Crystal record: Y2O2ClI (P4mm)

This crystal was derived from La2O2ClI (P4mm; itself a constructed crystal) by replacing La by Y.

The geometry is from r2SCAN (VASP, 520 eV cutoff) under symmetry constraints. Single-point runs followed with the hybrid HSE06 (VASP).

Computing times, on virtual CPUs of a shared Intel Xeon server
Method | k-points | One run
r2SCAN (VASP) | 6×6×3 | not given
MS2 (GPAW) | 6×6×3 | 4 min on 2 CPUs
mBEEF (VASP) | 6×6×3 | not given
HSE06 (VASP) | 3×3×2 | not given
HSE12s (VASP) | 3×3×2 | not given
HSE06+BSE (VASP) | 7×7×4 | not given
One run is the wall time to compute the 6-atom cell from scratch, at fixed geometry with those k-points, plus any analysis of its bands, orbitals and charges, which differs between methods. The time of a method with +BSE in its name includes its semilocal bands and screening, but not the run whose gap it borrows.

Spin-orbit coupling is left out of the properties listed below, though the crystal holds I. The formation energy's elemental references include the I2 molecule. For the thermal conductivity, force constants were fitted to randomly displaced supercells, with k-meshes of their own, for the phonons' Boltzmann equation with three-phonon, four-phonon and isotope scattering. The crystal is perfect, ordered and at its 0 K volume, and conduction and scattering by electrons are left out. With r2SCAN or PBEsol, half of about 90 measured crystals came within a fifth and nine in ten within a factor of 2, not counting the softest and most anharmonic, for which no value is given. Heat that tunnels between modes is added, by Wigner's formula. Where no program gave Born charges under r2SCAN, PBEsol's were used, which in eleven tests changed a value by up to 4%. Where vibrations are sensitive to thermal motion, as here, PBEsol has typically come out a sixth too low. A random alloy can conduct several times less than an ordered one, and tens of times less if its masses differ widely.

{"space_group": "P4mm (No. 99)", "abc_angstrom": [3.871, 3.871, 8.572], "angles": [90, 90, 90], "sites": [["O", "2c", 0, 0.5, 0.1491], ["Cl", "1b", 0.5, 0.5, 0.8504], ["I", "1a", 0, 0, 0.5025], ["Y", "1a", 0, 0, 0.0179], ["Y", "1b", 0.5, 0.5, 0.2776]]}

Property | r2SCAN | HSE06
Band gap (eV) | 4.00 | 4.55
Formation energy (eV/atom) | −3.271 | n/a
Volume per atom (Å³) | 21.41 | n/a
Mean lattice thermal conductivity at 300 K (W/(m K)) | 3.32 | n/a

In r2SCAN the gap is indirect; the valence edge is mainly I p. The machine-learned potential PET-OMAD-S has no result, as it relaxes the parent to another structure. Excitons were added by the Bethe-Salpeter equation (HSE06+BSE, in VASP), on r2SCAN bands moved rigidly to the gap of HSE06. The equation's k-mesh and limited bands can put its refractive index 5% off, or 10% near the absorption edge. HSE06's gap is often 1 to 3 eV too narrow in a wide-gap crystal, and about 1 eV in a thin film, which puts the excitons too low by as much, and an index up to 15% too high. In HSE06+BSE, the mean refractive index at 589 nm is 2.17.

At 0 K, r2SCAN finds no imaginary vibration at the zone centre.